Relaxed structures from a DFT study of Al(N(CH3)2)(EtCp) adsorbed on Al/Ni-terminated NiAl(110)

They can include metastable forms and reference structures, such as a clean host or a free molecule. Learned potentials proposed many of the starting structures, and made any amorphous part.

A slab (Al57C9H15NNi56), relaxed in rev-vdW-DF2 with the first 56 atoms held:
138
Lattice="14.112 0 0 -4.704 11.6418 0 0 0 25" pbc="T T F"
Ni 0 0 6
Ni 7.056 0 6
Al 4.704 0.832 6
Al 11.76 0.832 6
Ni 2.352 1.663 6
Ni 9.408 1.663 6
Al 0 2.495 6
Al 7.056 2.495 6
Ni 4.704 3.326 6
Ni 11.76 3.326 6
Al 2.352 4.158 6
Al 9.408 4.158 6
Ni 0 4.989 6
Ni 7.056 4.989 6
Al -2.352 5.821 6
Al 4.704 5.821 6
Ni 2.352 6.652 6
Ni 9.408 6.652 6
Al 0 7.484 6
Al 7.056 7.484 6
Ni -2.352 8.316 6
Ni 4.704 8.316 6
Al 2.352 9.147 6
Al 9.408 9.147 6
Ni 0 9.979 6
Ni 7.056 9.979 6
Al -2.352 10.81 6
Al 4.704 10.81 6
Ni 3.528 0 8.037
Ni 10.584 0 8.037
Al 1.176 0.832 8.037
Al 8.232 0.832 8.037
Ni 5.88 1.663 8.037
Ni 12.936 1.663 8.037
Al 3.528 2.495 8.037
Al 10.584 2.495 8.037
Ni 1.176 3.326 8.037
Ni 8.232 3.326 8.037
Al -1.176 4.158 8.037
Al 5.88 4.158 8.037
Ni 3.528 4.989 8.037
Ni 10.584 4.989 8.037
Al 1.176 5.821 8.037
Al 8.232 5.821 8.037
Ni -1.176 6.652 8.037
Ni 5.88 6.652 8.037
Al 3.528 7.484 8.037
Al 10.584 7.484 8.037
Ni 1.176 8.316 8.037
Ni 8.232 8.316 8.037
Al -1.176 9.147 8.037
Al 5.88 9.147 8.037
Ni -3.528 9.979 8.037
Ni 3.528 9.979 8.037
Al 1.176 10.81 8.037
Al 8.232 10.81 8.037
Ni 7.06 0.002 10.043
Al 4.708 0.845 10.05
Ni 9.408 1.658 10.045
Ni 4.701 3.335 10.038
Ni 7.053 4.992 10.043
Ni 9.396 6.647 10.036
Ni 2.358 6.651 10.039
Ni -2.355 8.313 10.026
Ni 4.702 8.318 10.042
Al 9.395 9.146 10.048
Ni 0.012 9.984 10.031
Ni 7.05 9.988 10.036
Ni 0.022 0.027 10.095
Al 11.767 0.837 10.088
Ni 2.314 1.654 10.104
Al -0.003 2.501 10.063
Al 7.056 2.497 10.074
Ni 11.763 3.321 10.058
Al 2.348 4.153 10.082
Al 9.399 4.151 10.06
Ni 0.004 4.981 10.059
Al 4.706 5.825 10.073
Al 11.753 5.826 10.068
Al 0.007 7.491 10.059
Al 7.05 7.488 10.074
Al 2.356 9.146 10.075
Al -2.347 10.805 10.071
Al 4.704 10.81 10.076
Ni 10.572 0.001 12.005
Ni 5.875 1.662 11.991
Ni 12.981 1.727 12.048
Ni 8.231 3.332 11.998
Ni 3.537 5.002 11.999
Ni 10.548 4.986 11.975
Ni -1.166 6.687 11.974
Ni 5.879 6.657 12.002
Ni 1.172 8.312 11.997
Ni 8.233 8.32 11.991
Ni -3.542 9.923 11.954
Ni 3.528 9.978 12.002
Ni -1.124 11.638 11.955
Al 3.52 2.511 12.148
Ni 1.112 3.322 12.055
Al 8.217 10.821 12.141
Al 8.227 0.836 12.201
Al 10.579 2.489 12.183
Al -1.22 4.226 12.176
Al 5.879 4.157 12.201
Al 1.182 5.823 12.162
Al 8.22 5.827 12.201
Al 3.529 7.491 12.195
Al 10.581 7.468 12.185
Al 5.882 9.15 12.2
Al -1.178 9.161 12.189
Al 1.189 10.805 12.198
Al 1.246 0.711 12.418
Al 0.137 2.555 14.126
N 1.117 0.894 14.464
H 8.735 11.412 14.749
H 2.979 1.892 14.767
H 1.407 6.476 14.817
H -1.389 6.155 14.889
H 3.047 0.121 14.955
H -3.872 10.488 15.011
C 2.426 1.016 15.138
H 11.219 3.951 15.112
H 3.024 4.55 15.145
C -4.352 11.473 15.149
C -1.054 5.192 15.273
C 12.27 4.037 15.384
C 0.266 4.901 15.701
C 1.404 5.874 15.748
C -1.029 2.975 15.874
C 2.781 5.251 15.96
H 3.562 6.025 15.97
C 0.302 3.534 16.078
H 0.287 0.044 16.231
H 2.289 1.131 16.228
H 12.725 2.025 16.271
H 1.2 6.611 16.547
H 1.12 3.041 16.602
H 2.837 4.706 16.915

A slab (Al57C9H15NNi56), relaxed in rev-vdW-DF2 with the first 56 atoms held:
138
Lattice="14.112 0 0 -4.704 11.6418 0 0 0 25" pbc="T T F"
Ni 0 0 6
Ni 7.056 0 6
Al 4.704 0.832 6
Al 11.76 0.832 6
Ni 2.352 1.663 6
Ni 9.408 1.663 6
Al 0 2.495 6
Al 7.056 2.495 6
Ni 4.704 3.326 6
Ni 11.76 3.326 6
Al 2.352 4.158 6
Al 9.408 4.158 6
Ni 0 4.989 6
Ni 7.056 4.989 6
Al -2.352 5.821 6
Al 4.704 5.821 6
Ni 2.352 6.652 6
Ni 9.408 6.652 6
Al 0 7.484 6
Al 7.056 7.484 6
Ni -2.352 8.316 6
Ni 4.704 8.316 6
Al 2.352 9.147 6
Al 9.408 9.147 6
Ni 0 9.979 6
Ni 7.056 9.979 6
Al -2.352 10.81 6
Al 4.704 10.81 6
Ni 3.528 0 8.037
Ni 10.584 0 8.037
Al 1.176 0.832 8.037
Al 8.232 0.832 8.037
Ni 5.88 1.663 8.037
Ni 12.936 1.663 8.037
Al 3.528 2.495 8.037
Al 10.584 2.495 8.037
Ni 1.176 3.326 8.037
Ni 8.232 3.326 8.037
Al -1.176 4.158 8.037
Al 5.88 4.158 8.037
Ni 3.528 4.989 8.037
Ni 10.584 4.989 8.037
Al 1.176 5.821 8.037
Al 8.232 5.821 8.037
Ni -1.176 6.652 8.037
Ni 5.88 6.652 8.037
Al 3.528 7.484 8.037
Al 10.584 7.484 8.037
Ni 1.176 8.316 8.037
Ni 8.232 8.316 8.037
Al -1.176 9.147 8.037
Al 5.88 9.147 8.037
Ni -3.528 9.979 8.037
Ni 3.528 9.979 8.037
Al 1.176 10.81 8.037
Al 8.232 10.81 8.037
Ni 9.403 1.671 10.038
Ni 11.755 3.33 10.042
Ni -0.012 4.989 10.036
Ni 7.059 4.984 10.042
Ni 2.351 6.649 10.026
Ni 9.406 6.652 10.044
Al -0.012 7.486 10.049
Ni -2.357 8.324 10.037
Ni 4.718 8.319 10.033
Ni 7.061 9.98 10.041
Al 4.711 10.822 10.048
Ni 9.404 11.635 10.041
Al 4.698 0.835 10.063
Al 11.758 0.835 10.073
Ni 2.355 1.658 10.057
Al -0.01 2.49 10.059
Al 7.049 2.489 10.088
Ni 4.708 3.318 10.061
Al 2.346 4.164 10.068
Al 9.407 4.16 10.075
Al 4.712 5.825 10.061
Al 11.755 5.826 10.075
Al 7.061 7.481 10.077
Al 2.359 9.141 10.071
Al 9.407 9.145 10.073
Ni 0.023 10.012 10.106
Al -2.346 10.813 10.082
Ni 2.32 11.63 10.092
Ni 5.805 1.638 12.047
Ni 12.933 1.669 11.997
Ni 1.136 3.329 11.973
Ni 8.237 3.336 12.004
Ni 3.54 5.02 11.975
Ni 10.583 4.994 12.001
Ni 5.877 6.647 11.999
Ni -1.173 6.661 11.992
Ni 1.166 8.268 11.954
Ni 8.237 8.314 12.003
Ni -3.544 9.978 12
Ni 3.588 9.973 11.954
Ni 5.877 11.64 11.991
Ni 3.55 0.061 12.057
Al 8.229 0.847 12.144
Al -1.189 9.163 12.146
Al 1.167 0.829 12.164
Al 10.581 2.494 12.2
Al 3.475 2.557 12.177
Al -1.19 4.166 12.199
Al 5.886 4.155 12.18
Al 1.177 5.811 12.184
Al 8.232 5.824 12.201
Al 3.527 7.495 12.19
Al 10.588 7.486 12.2
Al 5.898 9.14 12.199
Al 8.226 10.813 12.196
Al 1.27 10.704 12.418
Al 4.609 0.726 14.127
N 1.134 10.88 14.463
H 7.504 0.538 14.755
H 0.495 0.879 14.82
H -0.44 9.469 14.761
H 1.757 3.394 14.894
H 1.202 8.801 14.95
H 3.155 10.45 15.013
H 4.344 4.05 15.115
C 0.572 9.69 15.134
H -2.956 10.34 15.15
C 2.393 11.236 15.151
C 2.547 2.749 15.277
C 3.902 3.093 15.388
C 2.367 1.409 15.704
C 1.062 0.675 15.752
C 4.62 1.964 15.877
H 9.586 10.343 15.974
C -3.531 10.81 15.964
C 3.638 0.906 16.081
H 0.509 9.855 16.224
H 2.213 11.367 16.234
H 5.636 1.974 16.273
H 0.44 1.122 16.549
H -0.883 11.61 16.603
H -3.039 10.571 16.919

A slab (Al57C9H15NNi56), relaxed in rev-vdW-DF2 with the first 56 atoms held:
138
Lattice="14.112 0 0 -4.704 11.6418 0 0 0 25" pbc="T T F"
Ni 0 0 6
Ni 7.056 0 6
Al 4.704 0.832 6
Al 11.76 0.832 6
Ni 2.352 1.663 6
Ni 9.408 1.663 6
Al 0 2.495 6
Al 7.056 2.495 6
Ni 4.704 3.326 6
Ni 11.76 3.326 6
Al 2.352 4.158 6
Al 9.408 4.158 6
Ni 0 4.989 6
Ni 7.056 4.989 6
Al -2.352 5.821 6
Al 4.704 5.821 6
Ni 2.352 6.652 6
Ni 9.408 6.652 6
Al 0 7.484 6
Al 7.056 7.484 6
Ni -2.352 8.316 6
Ni 4.704 8.316 6
Al 2.352 9.147 6
Al 9.408 9.147 6
Ni 0 9.979 6
Ni 7.056 9.979 6
Al -2.352 10.81 6
Al 4.704 10.81 6
Ni 3.528 0 8.037
Ni 10.584 0 8.037
Al 1.176 0.832 8.037
Al 8.232 0.832 8.037
Ni 5.88 1.663 8.037
Ni 12.936 1.663 8.037
Al 3.528 2.495 8.037
Al 10.584 2.495 8.037
Ni 1.176 3.326 8.037
Ni 8.232 3.326 8.037
Al -1.176 4.158 8.037
Al 5.88 4.158 8.037
Ni 3.528 4.989 8.037
Ni 10.584 4.989 8.037
Al 1.176 5.821 8.037
Al 8.232 5.821 8.037
Ni -1.176 6.652 8.037
Ni 5.88 6.652 8.037
Al 3.528 7.484 8.037
Al 10.584 7.484 8.037
Ni 1.176 8.316 8.037
Ni 8.232 8.316 8.037
Al -1.176 9.147 8.037
Al 5.88 9.147 8.037
Ni -3.528 9.979 8.037
Ni 3.528 9.979 8.037
Al 1.176 10.81 8.037
Al 8.232 10.81 8.037
Ni 9.404 1.672 10.038
Ni 11.757 3.329 10.044
Ni -0.013 4.984 10.036
Ni 7.062 4.986 10.04
Ni 2.349 6.649 10.025
Ni 9.406 6.654 10.043
Al -0.014 7.482 10.047
Ni -2.358 8.324 10.036
Ni 4.717 8.321 10.03
Ni 7.061 9.98 10.043
Al 4.709 10.824 10.049
Ni 9.407 11.636 10.043
Al 4.702 0.837 10.064
Al 11.759 0.834 10.074
Ni 2.356 1.658 10.06
Al -0.01 2.487 10.059
Al 7.05 2.489 10.085
Ni 4.707 3.317 10.059
Al 2.345 4.162 10.068
Al 9.409 4.161 10.074
Al 4.711 5.827 10.059
Al 11.754 5.825 10.074
Al 7.06 7.483 10.075
Al 2.358 9.141 10.071
Al 9.408 9.147 10.075
Ni 0.023 10.007 10.096
Al -2.345 10.815 10.086
Ni 2.315 11.632 10.103
Ni 10.58 -0.001 11.991
Ni 3.57 0.061 12.049
Ni 12.934 1.669 11.998
Ni 1.137 3.323 11.973
Ni 8.24 3.339 12.002
Ni 3.537 5.024 11.972
Ni 10.583 4.994 12.002
Ni 5.877 6.649 11.997
Ni -1.175 6.658 11.991
Ni 1.162 8.258 11.952
Ni 8.232 8.315 12.002
Ni -3.541 9.979 12.004
Ni 3.584 9.975 11.953
Al 8.224 0.848 12.148
Ni 5.809 1.654 12.062
Al -1.191 9.159 12.142
Al 1.169 0.826 12.179
Al 10.582 2.494 12.201
Al 3.482 2.564 12.181
Al -1.189 4.164 12.202
Al 5.884 4.159 12.163
Al 1.173 5.805 12.183
Al 8.233 5.827 12.197
Al 3.526 7.497 12.189
Al 10.586 7.486 12.2
Al 5.895 9.141 12.198
Al 8.227 10.815 12.201
Al 1.252 10.688 12.414
Al 4.792 0.845 14.128
N 1.128 10.86 14.459
H -0.616 9.667 14.749
H 7.654 0.289 14.761
H 5.851 4.788 14.787
H 3.059 4.329 14.898
H 3.089 10.163 14.944
H 0.924 8.8 14.994
H 1.683 2.044 15.141
C 0.408 9.765 15.142
C 2.433 11.032 15.13
H 7.571 2.962 15.182
C 3.452 3.388 15.279
C 2.73 2.19 15.405
C 4.789 3.173 15.697
C 5.871 4.208 15.733
C 3.605 1.179 15.89
C 7.278 3.668 15.975
H 8.014 4.485 15.975
C 4.905 1.811 16.079
H 0.343 9.969 16.226
H 2.294 11.139 16.221
H 3.307 0.207 16.283
H 5.616 4.953 16.51
H 5.753 1.367 16.6
H 7.352 3.151 16.944

A slab (Al57C9H15NNi56), relaxed in rev-vdW-DF2 with the first 56 atoms held:
138
Lattice="14.112 0 0 -4.704 11.6418 0 0 0 25" pbc="T T F"
Ni 0 0 6
Ni 7.056 0 6
Al 4.704 0.832 6
Al 11.76 0.832 6
Ni 2.352 1.663 6
Ni 9.408 1.663 6
Al 0 2.495 6
Al 7.056 2.495 6
Ni 4.704 3.326 6
Ni 11.76 3.326 6
Al 2.352 4.158 6
Al 9.408 4.158 6
Ni 0 4.989 6
Ni 7.056 4.989 6
Al -2.352 5.821 6
Al 4.704 5.821 6
Ni 2.352 6.652 6
Ni 9.408 6.652 6
Al 0 7.484 6
Al 7.056 7.484 6
Ni -2.352 8.316 6
Ni 4.704 8.316 6
Al 2.352 9.147 6
Al 9.408 9.147 6
Ni 0 9.979 6
Ni 7.056 9.979 6
Al -2.352 10.81 6
Al 4.704 10.81 6
Ni 3.528 0 8.037
Ni 10.584 0 8.037
Al 1.176 0.832 8.037
Al 8.232 0.832 8.037
Ni 5.88 1.663 8.037
Ni 12.936 1.663 8.037
Al 3.528 2.495 8.037
Al 10.584 2.495 8.037
Ni 1.176 3.326 8.037
Ni 8.232 3.326 8.037
Al -1.176 4.158 8.037
Al 5.88 4.158 8.037
Ni 3.528 4.989 8.037
Ni 10.584 4.989 8.037
Al 1.176 5.821 8.037
Al 8.232 5.821 8.037
Ni -1.176 6.652 8.037
Ni 5.88 6.652 8.037
Al 3.528 7.484 8.037
Al 10.584 7.484 8.037
Ni 1.176 8.316 8.037
Ni 8.232 8.316 8.037
Al -1.176 9.147 8.037
Al 5.88 9.147 8.037
Ni -3.528 9.979 8.037
Ni 3.528 9.979 8.037
Al 1.176 10.81 8.037
Al 8.232 10.81 8.037
Ni -0.004 0.009 10.037
Ni 7.07 0.003 10.033
Ni 9.414 1.664 10.041
Al 7.064 2.507 10.047
Ni 11.757 3.319 10.041
Ni 7.052 4.998 10.038
Ni 9.404 6.656 10.042
Ni -2.363 8.315 10.035
Ni 4.708 8.31 10.041
Ni -0.001 9.974 10.025
Ni 7.055 9.979 10.044
Al -2.364 10.812 10.049
Al 4.711 0.825 10.071
Al 11.76 0.83 10.074
Ni 2.375 1.696 10.107
Al 0.007 2.498 10.085
Ni 4.674 3.314 10.092
Al 2.347 4.161 10.063
Al 9.407 4.16 10.073
Ni 0.005 4.984 10.057
Al 4.698 5.815 10.086
Al 11.751 5.816 10.058
Ni 2.356 6.644 10.061
Al -0.006 7.489 10.069
Al 7.055 7.487 10.075
Al 2.36 9.151 10.06
Al 9.403 9.152 10.075
Al 4.709 10.807 10.077
Ni 5.943 1.656 11.952
Ni 12.919 1.663 12.003
Ni 8.23 3.325 11.991
Ni 3.457 4.965 12.046
Ni 10.582 4.997 11.995
Ni -1.216 6.652 11.975
Ni 5.886 6.662 12.004
Ni 1.189 8.345 11.975
Ni 8.231 8.321 12.001
Ni -3.524 9.988 11.991
Ni 3.525 9.973 11.998
Ni -1.188 11.592 11.954
Ni 5.885 11.64 12.003
Al 1.163 0.849 12.149
Ni 1.206 3.388 12.058
Al 5.878 4.173 12.143
Al 8.251 0.824 12.198
Al 10.577 2.499 12.197
Al -1.183 4.155 12.163
Al 8.23 5.821 12.2
Al 1.125 5.882 12.179
Al 3.535 7.482 12.178
Al 10.571 7.495 12.196
Al -1.175 9.135 12.185
Al 5.88 9.151 12.201
Al 1.175 10.821 12.189
Al 8.236 10.812 12.201
Al 3.625 2.386 12.415
Al 2.285 4.06 14.125
N 3.499 2.561 14.46
H 5.185 3.833 14.749
H 1.899 1.182 14.768
H -1.32 3.414 14.777
H 3.529 0.478 14.936
H -0.533 6.754 14.877
H 5.514 2.099 15.006
C 2.919 1.379 15.131
C 4.764 2.897 15.146
H 11.499 5.538 15.098
H 2.052 7.395 15.099
C 0.248 6.099 15.257
C 1.608 6.439 15.372
C -1.215 3.984 15.727
C 0.063 4.764 15.696
C 11.644 4.835 15.932
C 2.32 5.316 15.874
H 10.749 4.197 15.977
C 1.335 4.261 16.078
H 2.871 1.541 16.222
H 4.587 3.03 16.228
H 3.338 5.323 16.265
H -1.145 3.21 16.51
H 1.504 3.332 16.622
H 11.705 5.416 16.864
